Relaxed structures: R-3m MoB2(10-11) on Fm-3m Cu(100)

3 cells of MoB2(10-11) on 10 of Cu(100), with [1-10-1] along [010]; the film is strained by +1.2% and −0.8% in the plane and +0.0% along its normal. The learned potential PET-MAD placed the film on the substrate, for up to three pairs of terminations. DFT then relaxed up to 6 Å on each side of the interface, with the rest of the substrate held and the rest of the film rigid, and the same atoms of each slab alone.

The interface (60 B, 70 Cu and 30 Mo atoms), relaxed in r2SCAN+rVV10:
160
Lattice="-5.0479 5.0479 0 -7.5718 -5.0479 0 0 0 38.4" pbc="T T F"
Cu -7.572 -2.525 7.249
Cu -5.048 -2.525 7.249
Cu -10.096 -0.001 7.249
Cu -7.572 -0.001 7.249
Cu -5.048 -0.001 7.249
Cu -2.524 -0.001 7.249
Cu -7.572 2.523 7.249
Cu -5.048 2.523 7.249
Cu -2.524 2.523 7.249
Cu -5.048 5.047 7.249
Cu -6.311 -3.787 8.967
Cu -8.834 -1.263 8.967
Cu -6.31 -1.263 8.967
Cu -3.787 -1.263 8.967
Cu -8.834 1.261 8.967
Cu -6.311 1.261 8.967
Cu -3.787 1.261 8.967
Cu -1.263 1.261 8.967
Cu -6.31 3.785 8.967
Cu -3.787 3.785 8.967
Cu -7.571 -5.047 10.745
Cu -10.095 -2.523 10.745
Cu -7.571 -2.523 10.745
Cu -5.047 -2.523 10.745
Cu -10.095 0.001 10.745
Cu -7.571 0.001 10.745
Cu -5.047 0.001 10.745
Cu -2.523 0.001 10.745
Cu -7.571 2.525 10.745
Cu -5.047 2.525 10.745
Cu -6.31 -3.786 12.499
Cu -8.834 -1.262 12.499
Cu -6.31 -1.262 12.499
Cu -3.786 -1.262 12.499
Cu -8.834 1.262 12.499
Cu -6.31 1.262 12.499
Cu -3.786 1.262 12.499
Cu -1.262 1.262 12.499
Cu -6.31 3.786 12.499
Cu -3.786 3.786 12.499
Cu -10.095 0.024 14.241
Cu -2.525 2.525 14.249
Cu -7.573 -5.036 14.265
Cu -7.566 -2.538 14.277
Cu -5.032 -2.513 14.266
Cu -7.571 -0.009 14.259
Cu -5.035 -0.005 14.28
Cu -2.535 -0.01 14.255
Cu -7.588 2.524 14.253
Cu -5.052 2.546 14.257
Cu -8.867 -1.262 15.962
Cu -6.274 -1.285 16.035
Cu -11.358 -1.18 16.017
Cu -1.291 1.199 16.029
Cu -6.337 1.283 15.97
Cu -3.771 1.31 15.992
Cu -6.343 3.773 16.04
Cu -6.259 -3.76 16.06
Cu -3.764 -1.279 16.093
Cu -8.839 1.261 16.067
Cu -7.656 -2.61 17.692
Cu -5.08 0.189 17.692
Cu -10.142 -2.441 17.758
Cu -7.603 -0.194 17.771
Cu -5.041 2.714 17.804
Cu -7.554 -4.989 17.863
Cu -2.541 -0.103 17.89
Cu -10.049 0.092 17.938
Cu -7.489 2.276 17.931
Cu -4.95 -2.43 18.009
B -8.863 -1.435 19.086
B -3.818 1.655 19.084
B -6.364 0.299 19.259
B -10.624 1.21 19.678
B -8.084 2.89 19.807
B -5.573 4.531 19.778
Mo -6.751 -1.942 20.006
Mo -1.679 1.378 19.965
Mo -4.236 -0.345 20.063
Mo -10.984 -1.09 20.19
Mo -8.432 0.637 20.242
Mo -5.905 2.297 20.301
B -7.096 -4.238 20.523
B -4.602 -2.573 20.547
B -2.052 -0.883 20.573
B -8.812 -1.595 20.856
B -3.736 1.736 20.867
B -6.278 0.075 20.954
B -10.012 -2.525 21.759
B -7.512 -0.83 21.795
B -4.956 0.847 21.813
B -11.688 0.079 22.17
B -9.171 1.764 22.203
B -6.636 3.441 22.216
Mo -7.82 -3.098 22.445
Mo -5.304 -1.427 22.483
Mo -2.764 0.268 22.465
Mo -9.535 -0.502 22.802
Mo -7.003 1.186 22.837
Mo -4.466 2.87 22.818
B -5.665 -3.692 23.121
B -3.138 -2.005 23.132
B -0.603 -0.32 23.122
B -9.868 -2.736 23.504
B -7.353 -1.055 23.516
B -4.819 0.631 23.523
B -8.567 -1.954 24.38
B -6.043 -0.272 24.38
B -3.519 1.411 24.38
B -10.246 0.663 24.77
B -7.723 2.345 24.77
B -5.199 4.028 24.77
Mo -6.389 -2.541 25.044
Mo -3.865 -0.858 25.044
Mo -1.341 0.824 25.044
Mo -10.6 -1.592 25.435
Mo -8.076 0.091 25.435
Mo -5.553 1.774 25.435
B -11.792 0.251 25.709
B -9.268 1.933 25.709
B -6.744 3.616 25.709
B -8.423 -2.175 26.099
B -5.899 -0.493 26.099
B -3.375 1.19 26.099
B -7.126 -1.387 26.955
B -4.602 0.295 26.955
B -2.079 1.978 26.955
B -11.33 -0.459 27.371
B -8.806 1.224 27.371
B -6.282 2.906 27.371
Mo -7.468 -3.654 27.635
Mo -4.944 -1.972 27.635
Mo -2.42 -0.289 27.635
Mo -9.158 -1.028 28.001
Mo -6.634 0.654 28.001
Mo -4.11 2.337 28.001
B -10.347 0.821 28.313
B -7.823 2.504 28.313
B -5.299 4.187 28.313
B -6.974 -1.616 28.662
B -4.451 0.067 28.662
B -1.927 1.749 28.662
B -8.2 -2.514 29.505
B -5.676 -0.831 29.505
B -3.152 0.851 29.505
B -9.874 0.087 30.074
B -7.35 1.77 30.074
B -4.826 3.452 30.074
Mo -6.064 -3.03 30.232
Mo -3.54 -1.347 30.232
Mo -1.016 0.335 30.232
Mo -10.197 -2.21 30.489
Mo -7.674 -0.528 30.489
Mo -5.15 1.155 30.489
B -11.463 -0.253 30.555
B -8.939 1.43 30.555
B -6.415 3.112 30.555
B -8.12 -2.63 31.203
B -5.596 -0.947 31.203
B -3.072 0.736 31.203

The strained slab of R-3m MoB2(10-11) alone (60 B and 30 Mo atoms), relaxed in r2SCAN+rVV10:
90
Lattice="-5.0479 5.0479 0 -7.5718 -5.0479 0 0 0 25.6" pbc="T T F"
B -8.911 -1.458 6.8
B -6.387 0.224 6.8
B -3.863 1.907 6.8
Mo -6.819 -1.887 7.511
Mo -4.295 -0.205 7.511
B -10.612 1.215 7.475
Mo -1.771 1.478 7.511
B -8.088 2.898 7.475
B -5.564 4.58 7.475
Mo -10.952 -1.057 7.795
Mo -8.428 0.626 7.795
Mo -5.904 2.308 7.795
B -7.146 -4.181 7.999
B -4.622 -2.498 7.999
B -2.098 -0.815 7.999
B -8.81 -1.587 8.51
B -6.286 0.096 8.51
B -3.762 1.778 8.51
B -10.02 -2.512 9.352
B -7.496 -0.829 9.352
B -4.972 0.853 9.352
B -11.704 0.12 9.747
B -9.18 1.803 9.747
B -6.656 3.486 9.747
Mo -7.839 -3.073 10.049
Mo -5.316 -1.39 10.049
Mo -2.792 0.293 10.049
Mo -9.542 -0.461 10.386
Mo -7.018 1.222 10.386
Mo -4.494 2.905 10.386
B -5.677 -3.652 10.674
B -3.153 -1.97 10.674
B -0.629 -0.287 10.674
B -9.883 -2.714 11.081
B -7.359 -1.031 11.081
B -4.835 0.652 11.081
B -8.581 -1.926 11.939
B -6.057 -0.244 11.939
B -3.533 1.439 11.939
B -10.261 0.691 12.33
B -7.737 2.373 12.33
B -5.213 4.056 12.33
Mo -6.403 -2.513 12.604
Mo -3.879 -0.83 12.604
Mo -1.355 0.852 12.604
Mo -10.614 -1.564 12.995
Mo -8.091 0.119 12.995
Mo -5.567 1.802 12.995
B -11.806 0.279 13.269
B -9.282 1.961 13.269
B -6.758 3.644 13.269
B -8.437 -2.147 13.658
B -5.913 -0.465 13.658
B -3.389 1.218 13.658
B -7.141 -1.359 14.515
B -4.617 0.323 14.515
B -2.093 2.006 14.515
B -11.344 -0.431 14.931
B -8.82 1.252 14.931
B -6.296 2.934 14.931
Mo -7.482 -3.626 15.195
Mo -4.958 -1.944 15.195
Mo -2.434 -0.261 15.195
Mo -9.172 -1 15.56
Mo -6.649 0.682 15.56
Mo -4.125 2.365 15.56
B -10.361 0.849 15.873
B -7.837 2.532 15.873
B -5.313 4.215 15.873
B -6.989 -1.588 16.222
B -4.465 0.095 16.222
B -1.941 1.777 16.222
B -8.214 -2.486 17.065
B -5.69 -0.803 17.065
B -3.166 0.879 17.065
B -9.888 0.115 17.634
B -7.364 1.798 17.634
B -4.84 3.48 17.634
Mo -6.078 -3.002 17.791
Mo -3.554 -1.319 17.791
Mo -1.03 0.363 17.791
Mo -10.212 -2.182 18.049
Mo -7.688 -0.5 18.049
Mo -5.164 1.183 18.049
B -11.477 -0.225 18.115
B -8.953 1.458 18.115
B -6.429 3.14 18.115
B -8.134 -2.602 18.763
B -5.61 -0.919 18.763
B -3.087 0.764 18.763

The interface (60 B, 70 Cu and 30 Mo atoms), relaxed in r2SCAN+rVV10:
160
Lattice="-5.0479 5.0479 0 -7.5718 -5.0479 0 0 0 38.4" pbc="T T F"
Cu -7.572 -2.525 6.939
Cu -5.048 -2.525 6.939
Cu -10.096 -0.001 6.939
Cu -7.572 -0.001 6.939
Cu -5.048 -0.001 6.939
Cu -2.524 -0.001 6.939
Cu -7.572 2.523 6.939
Cu -5.048 2.523 6.939
Cu -2.524 2.523 6.939
Cu -5.048 5.047 6.939
Cu -6.311 -3.787 8.657
Cu -8.834 -1.263 8.657
Cu -6.31 -1.263 8.657
Cu -3.787 -1.263 8.657
Cu -8.834 1.261 8.657
Cu -6.311 1.261 8.657
Cu -3.787 1.261 8.657
Cu -1.263 1.261 8.657
Cu -6.31 3.785 8.657
Cu -3.787 3.785 8.657
Cu -7.571 -5.047 10.435
Cu -10.095 -2.523 10.435
Cu -7.571 -2.523 10.435
Cu -5.047 -2.523 10.435
Cu -10.095 0.001 10.435
Cu -7.571 0.001 10.435
Cu -5.047 0.001 10.435
Cu -2.523 0.001 10.435
Cu -7.571 2.525 10.435
Cu -5.047 2.525 10.435
Cu -6.31 -3.786 12.189
Cu -8.834 -1.262 12.189
Cu -6.31 -1.262 12.189
Cu -3.786 -1.262 12.189
Cu -8.834 1.262 12.189
Cu -6.31 1.262 12.189
Cu -3.786 1.262 12.189
Cu -1.262 1.262 12.189
Cu -6.31 3.786 12.189
Cu -3.786 3.786 12.189
Cu -10.096 -2.517 13.94
Cu -5.032 0.014 13.942
Cu -7.55 -2.517 13.953
Cu -5.044 -2.522 13.967
Cu -12.61 -0.004 13.968
Cu -10.095 -0.008 13.951
Cu -7.576 0 13.96
Cu -2.512 0.005 13.952
Cu -7.577 2.504 13.952
Cu -5.037 2.529 13.955
Cu -6.288 -3.776 15.718
Cu -8.846 -3.747 15.67
Cu -11.307 -1.27 15.737
Cu -6.301 -1.206 15.713
Cu -3.775 -1.221 15.675
Cu -8.844 1.204 15.731
Cu -6.266 1.251 15.718
Cu -6.312 3.731 15.693
Cu -8.822 -1.303 15.753
Cu -3.774 1.296 15.759
Cu -0.107 0.033 17.28
Cu -5.018 -2.373 17.37
Cu -7.59 2.438 17.379
Cu -7.577 -0.088 17.507
Cu -2.539 -0.071 17.489
Cu -9.985 -2.633 17.56
Cu -7.395 -2.582 17.625
Cu -10.113 -0.027 17.588
Cu -5.013 0.159 17.603
Cu -4.946 2.682 17.66
B -10.733 -1.762 19.322
B -5.703 1.548 19.296
B -8.226 -0.097 19.442
Mo -9.383 1.745 19.547
Mo -6.862 3.466 19.544
Mo -11.933 0.098 19.57
Mo -8.618 -2.299 19.933
Mo -6.088 -0.652 19.89
Mo -3.536 1.064 19.854
B -9.803 -0.448 20.101
B -7.243 1.241 20.092
B -4.738 2.914 20.065
B -6.426 -2.877 20.363
B -3.898 -1.183 20.363
B -1.389 0.51 20.375
B -7.637 -3.784 21.307
B -5.098 -2.123 21.287
B -2.584 -0.427 21.289
B -4.26 2.184 21.744
B -9.308 -1.175 21.778
B -6.779 0.504 21.756
Mo -10.494 0.691 22.039
Mo -7.965 2.378 22.021
Mo -5.443 4.057 22.022
Mo -7.139 -1.757 22.396
Mo -4.621 -0.077 22.382
Mo -2.107 1.601 22.395
B -10.852 -1.591 22.681
B -8.322 0.098 22.686
B -5.796 1.778 22.678
B -4.968 -2.316 23.047
B -2.445 -0.633 23.046
B -7.494 -3.997 23.052
B -6.187 -3.215 23.923
B -3.663 -1.535 23.92
B -1.139 0.145 23.922
B -7.864 -0.6 24.32
B -5.34 1.082 24.32
B -2.816 2.765 24.32
Mo -11.578 -0.439 24.594
Mo -9.054 1.244 24.594
Mo -6.53 2.927 24.594
Mo -8.218 -2.854 24.985
Mo -5.694 -1.172 24.985
Mo -3.17 0.511 24.985
B -9.409 -1.012 25.259
B -6.885 0.671 25.259
B -4.361 2.353 25.259
B -6.04 -3.438 25.648
B -3.517 -1.756 25.648
B -0.993 -0.073 25.648
B -7.268 -4.333 26.51
B -4.744 -2.65 26.51
B -2.22 -0.968 26.51
B -8.948 -1.721 26.907
B -6.424 -0.038 26.907
B -3.9 1.644 26.907
Mo -10.138 0.136 27.196
Mo -7.614 1.819 27.196
Mo -5.09 3.501 27.196
Mo -6.777 -2.289 27.539
Mo -4.253 -0.606 27.539
Mo -1.729 1.077 27.539
B -10.488 -2.125 27.825
B -7.964 -0.443 27.825
B -5.44 1.24 27.825
B -7.125 -4.548 28.236
B -4.601 -2.865 28.236
B -2.077 -1.183 28.236
B -5.832 -3.754 29.11
B -3.308 -2.072 29.11
B -0.784 -0.389 29.11
B -7.506 -1.155 29.568
B -4.982 0.528 29.568
B -2.458 2.21 29.568
Mo -11.249 -0.928 29.756
Mo -8.726 0.754 29.756
Mo -6.202 2.437 29.756
Mo -7.862 -3.402 30.026
Mo -5.338 -1.72 30.026
Mo -2.814 -0.037 30.026
B -9.102 -1.483 30.071
B -6.579 0.2 30.071
B -4.055 1.883 30.071
B -10.783 1.155 30.983
B -8.259 2.838 30.983
B -5.736 4.521 30.983
B -12.022 0.28 31.511
B -9.498 1.963 31.511
B -6.974 3.645 31.511

The strained slab of R-3m MoB2(10-11) alone (60 B and 30 Mo atoms), relaxed in r2SCAN+rVV10:
90
Lattice="-5.0479 5.0479 0 -7.5718 -5.0479 0 0 0 25.6" pbc="T T F"
B -10.699 -1.789 6.758
B -8.175 -0.106 6.758
B -5.651 1.576 6.758
Mo -11.903 0.074 6.917
Mo -9.379 1.757 6.917
Mo -6.855 3.439 6.917
Mo -8.577 -2.274 7.244
Mo -6.053 -0.591 7.244
B -9.78 -0.419 7.245
Mo -3.529 1.091 7.244
B -7.256 1.263 7.245
B -4.732 2.946 7.245
B -6.416 -2.842 7.568
B -3.892 -1.159 7.568
B -1.368 0.523 7.569
B -7.604 -3.792 8.575
B -5.081 -2.11 8.575
B -2.557 -0.427 8.575
B -9.284 -1.168 9.051
B -6.76 0.514 9.051
B -4.237 2.197 9.051
Mo -10.483 0.709 9.326
Mo -7.959 2.392 9.326
Mo -5.435 4.074 9.326
Mo -7.126 -1.736 9.695
Mo -4.602 -0.054 9.695
Mo -2.078 1.629 9.695
B -10.828 -1.58 9.974
B -8.304 0.103 9.974
B -5.78 1.785 9.974
B -7.476 -3.982 10.337
B -4.952 -2.299 10.337
B -2.429 -0.617 10.337
B -6.165 -3.213 11.21
B -3.641 -1.53 11.21
B -1.117 0.153 11.21
B -7.844 -0.597 11.616
B -5.32 1.086 11.616
B -2.796 2.769 11.616
Mo -11.558 -0.435 11.889
Mo -9.034 1.248 11.889
Mo -6.51 2.93 11.889
Mo -8.198 -2.851 12.281
Mo -5.674 -1.168 12.281
Mo -3.15 0.515 12.281
B -9.39 -1.008 12.555
B -6.866 0.674 12.555
B -4.342 2.357 12.555
B -6.021 -3.434 12.944
B -3.497 -1.752 12.944
B -0.973 -0.069 12.944
B -7.248 -4.329 13.806
B -4.724 -2.647 13.806
B -2.2 -0.964 13.806
B -8.928 -1.717 14.202
B -6.404 -0.035 14.202
B -3.88 1.648 14.202
Mo -10.118 0.14 14.491
Mo -7.594 1.822 14.491
Mo -5.07 3.505 14.491
Mo -6.758 -2.285 14.834
Mo -4.234 -0.602 14.834
Mo -1.71 1.08 14.834
B -10.468 -2.122 15.121
B -7.944 -0.439 15.121
B -5.42 1.244 15.121
B -7.105 -4.544 15.532
B -4.581 -2.862 15.532
B -2.057 -1.179 15.532
B -5.812 -3.751 16.405
B -3.288 -2.068 16.405
B -0.764 -0.385 16.405
B -7.487 -1.151 16.863
B -4.963 0.532 16.863
B -2.439 2.214 16.863
Mo -11.23 -0.925 17.051
Mo -8.706 0.758 17.051
Mo -6.182 2.44 17.051
Mo -7.842 -3.399 17.322
Mo -5.318 -1.716 17.322
Mo -2.795 -0.033 17.322
B -9.083 -1.479 17.366
B -6.559 0.204 17.366
B -4.035 1.886 17.366
B -10.764 1.159 18.278
B -8.24 2.842 18.278
B -5.716 4.524 18.278
B -12.003 0.284 18.806
B -9.479 1.966 18.806
B -6.955 3.649 18.806

The interface (60 B, 70 Cu and 30 Mo atoms), relaxed in r2SCAN+rVV10:
160
Lattice="-5.0479 5.0479 0 -7.5718 -5.0479 0 0 0 38.4" pbc="T T F"
Cu -7.572 -2.525 7.444
Cu -5.048 -2.525 7.444
Cu -10.096 -0.001 7.444
Cu -7.572 -0.001 7.444
Cu -5.048 -0.001 7.444
Cu -2.524 -0.001 7.444
Cu -7.572 2.523 7.444
Cu -5.048 2.523 7.444
Cu -2.524 2.523 7.444
Cu -5.048 5.047 7.444
Cu -6.311 -3.787 9.162
Cu -8.834 -1.263 9.162
Cu -6.31 -1.263 9.162
Cu -3.787 -1.263 9.162
Cu -8.834 1.261 9.162
Cu -6.311 1.261 9.162
Cu -3.787 1.261 9.162
Cu -1.263 1.261 9.162
Cu -6.31 3.785 9.162
Cu -3.787 3.785 9.162
Cu -7.571 -5.047 10.939
Cu -10.095 -2.523 10.939
Cu -7.571 -2.523 10.939
Cu -5.047 -2.523 10.939
Cu -10.095 0.001 10.939
Cu -7.571 0.001 10.939
Cu -5.047 0.001 10.939
Cu -2.523 0.001 10.939
Cu -7.571 2.525 10.939
Cu -5.047 2.525 10.939
Cu -6.31 -3.786 12.693
Cu -8.834 -1.262 12.693
Cu -6.31 -1.262 12.693
Cu -3.786 -1.262 12.693
Cu -8.834 1.262 12.693
Cu -6.31 1.262 12.693
Cu -3.786 1.262 12.693
Cu -1.262 1.262 12.693
Cu -6.31 3.786 12.693
Cu -3.786 3.786 12.693
Cu -7.579 -0.003 14.405
Cu -2.511 2.484 14.389
Cu -7.552 -2.551 14.455
Cu -5.03 -2.498 14.475
Cu -5.024 -0.023 14.451
Cu -2.574 -0.014 14.452
Cu -10.081 0.054 14.473
Cu -7.603 2.535 14.489
Cu -5.066 2.531 14.468
Cu -7.587 -5.013 14.564
Cu -11.224 -1.345 16.05
Cu -8.782 -1.344 16.198
Cu -6.377 -1.163 16.182
Cu -6.262 1.218 16.152
Cu -1.426 1.317 16.25
Cu -6.519 3.873 16.241
Cu -8.739 1.176 16.253
Cu -3.82 1.157 16.292
Cu -6.137 -3.531 16.383
Cu -3.988 -1.448 16.548
Cu -12.492 0.035 17.55
Cu -4.976 2.724 17.741
Cu -10.038 -0.25 17.87
Cu -7.267 2.305 17.955
Cu -7.622 -0.161 18.099
Cu -8.069 -2.65 18.296
Cu -3.093 -0.004 18.334
Cu -5.802 -1.78 18.451
Cu -5.442 0.635 18.695
Cu -2.868 2.418 18.67
B -6.268 -3.894 18.825
B -3.83 -2.143 18.858
B -1.161 -0.721 18.856
B -7.507 -4.81 19.645
B -4.915 -3.226 19.631
B -2.445 -1.486 19.677
B -9.115 -2.183 20.227
B -6.646 -0.52 20.164
B -4.061 1.167 20.215
Mo -10.355 -0.318 20.47
Mo -7.845 1.354 20.451
Mo -5.307 3.016 20.458
Mo -6.995 -2.786 20.799
Mo -4.474 -1.101 20.795
Mo -1.941 0.574 20.779
B -8.176 -0.905 21.018
B -5.661 0.77 21.018
B -3.124 2.459 21.015
B -12.39 0.021 21.412
B -9.876 1.718 21.416
B -7.351 3.396 21.422
B -11.092 0.812 22.295
B -8.566 2.491 22.296
B -6.033 4.169 22.29
B -7.725 -1.614 22.699
B -5.196 0.075 22.7
B -2.665 1.751 22.7
Mo -8.896 0.24 22.948
Mo -6.378 1.924 22.951
Mo -3.852 3.605 22.96
Mo -8.081 -3.881 23.327
Mo -5.554 -2.194 23.328
Mo -3.028 -0.509 23.323
B -9.262 -2.025 23.619
B -6.742 -0.342 23.62
B -4.214 1.345 23.615
B -10.946 0.6 24.014
B -8.423 2.284 24.012
B -5.897 3.964 24.012
B -12.17 -0.296 24.879
B -9.646 1.386 24.879
B -7.122 3.069 24.879
B -8.802 -2.728 25.269
B -6.278 -1.045 25.269
B -3.754 0.638 25.269
Mo -9.992 -0.883 25.543
Mo -7.468 0.799 25.543
Mo -4.944 2.482 25.543
Mo -6.632 -3.299 25.934
Mo -4.108 -1.616 25.934
Mo -1.584 0.066 25.934
B -7.823 -1.457 26.208
B -5.299 0.226 26.208
B -2.775 1.909 26.208
B -12.024 -0.521 26.609
B -9.5 1.161 26.609
B -6.976 2.844 26.609
B -10.726 0.267 27.485
B -8.202 1.949 27.485
B -5.678 3.632 27.485
B -7.357 -2.169 27.845
B -4.833 -0.486 27.845
B -2.309 1.196 27.845
Mo -8.546 -0.321 28.132
Mo -6.022 1.362 28.132
Mo -3.498 3.045 28.132
Mo -7.71 -4.421 28.508
Mo -5.186 -2.739 28.508
Mo -2.662 -1.056 28.508
B -8.913 -2.55 28.746
B -6.389 -0.867 28.746
B -3.865 0.815 28.746
B -10.579 0.044 29.224
B -8.055 1.727 29.224
B -5.531 3.41 29.224
B -9.259 0.8 30.232
B -6.735 2.483 30.232
B -4.211 4.165 30.232
B -8.429 -3.29 30.577
B -5.905 -1.607 30.577
Mo -9.626 -1.442 30.607
B -3.381 0.075 30.577
Mo -7.102 0.241 30.607
Mo -4.578 1.923 30.607
Mo -6.289 -3.807 30.914
Mo -3.765 -2.124 30.914
Mo -1.241 -0.441 30.914
B -7.499 -1.939 31.026
B -4.976 -0.257 31.026
B -2.451 1.426 31.026

The strained slab of R-3m MoB2(10-11) alone (60 B and 30 Mo atoms), relaxed in r2SCAN+rVV10:
90
Lattice="-5.0479 5.0479 0 -7.5718 -5.0479 0 0 0 25.6" pbc="T T F"
B -6.209 -3.982 6.786
B -3.686 -2.3 6.786
B -1.162 -0.617 6.786
B -7.428 -4.883 7.292
B -4.904 -3.2 7.292
B -2.38 -1.517 7.292
B -9.116 -2.24 8.201
B -6.592 -0.557 8.201
B -4.068 1.126 8.201
Mo -10.349 -0.307 8.279
Mo -7.825 1.376 8.279
Mo -5.301 3.058 8.279
Mo -6.967 -2.785 8.541
Mo -4.443 -1.103 8.541
Mo -1.919 0.58 8.541
B -8.19 -0.886 8.684
B -5.666 0.797 8.684
B -3.142 2.479 8.684
B -12.38 0.026 9.168
B -9.856 1.709 9.168
B -7.332 3.391 9.168
B -11.079 0.807 10.053
B -8.555 2.489 10.053
B -6.031 4.172 10.053
B -7.724 -1.609 10.499
B -5.2 0.073 10.499
B -2.676 1.756 10.499
Mo -8.905 0.236 10.77
Mo -6.381 1.918 10.77
Mo -3.857 3.601 10.77
Mo -8.08 -3.883 11.104
Mo -5.556 -2.201 11.104
Mo -3.032 -0.518 11.104
B -9.263 -2.02 11.399
B -6.739 -0.337 11.399
B -4.215 1.346 11.399
B -10.949 0.607 11.791
B -8.425 2.289 11.791
B -5.901 3.972 11.791
B -12.167 -0.294 12.656
B -9.643 1.389 12.656
B -7.119 3.071 12.656
B -8.799 -2.725 13.047
B -6.275 -1.042 13.047
B -3.751 0.64 13.047
Mo -9.989 -0.881 13.32
Mo -7.465 0.802 13.32
Mo -4.941 2.485 13.32
Mo -6.629 -3.296 13.712
Mo -4.105 -1.614 13.712
Mo -1.581 0.069 13.712
B -7.82 -1.454 13.986
B -5.297 0.229 13.986
B -2.773 1.911 13.986
B -12.021 -0.519 14.386
B -9.497 1.164 14.386
B -6.973 2.846 14.386
B -10.723 0.269 15.263
B -8.2 1.952 15.263
B -5.676 3.634 15.263
B -7.354 -2.166 15.622
B -4.83 -0.484 15.622
B -2.306 1.199 15.622
Mo -8.544 -0.318 15.91
Mo -6.02 1.365 15.91
Mo -3.496 3.047 15.91
Mo -7.707 -4.419 16.285
Mo -5.183 -2.736 16.285
Mo -2.659 -1.054 16.285
B -8.91 -2.547 16.523
B -6.386 -0.865 16.523
B -3.862 0.818 16.523
B -10.576 0.047 17.001
B -8.052 1.73 17.001
B -5.528 3.412 17.001
B -9.256 0.803 18.01
B -6.732 2.485 18.01
B -4.208 4.168 18.01
B -8.426 -3.287 18.354
B -5.902 -1.605 18.354
Mo -9.623 -1.439 18.384
B -3.379 0.078 18.354
Mo -7.099 0.243 18.384
Mo -4.576 1.926 18.384
Mo -6.286 -3.804 18.691
Mo -3.762 -2.121 18.691
Mo -1.238 -0.439 18.691
B -7.497 -1.937 18.803
B -4.973 -0.254 18.803
B -2.449 1.429 18.803
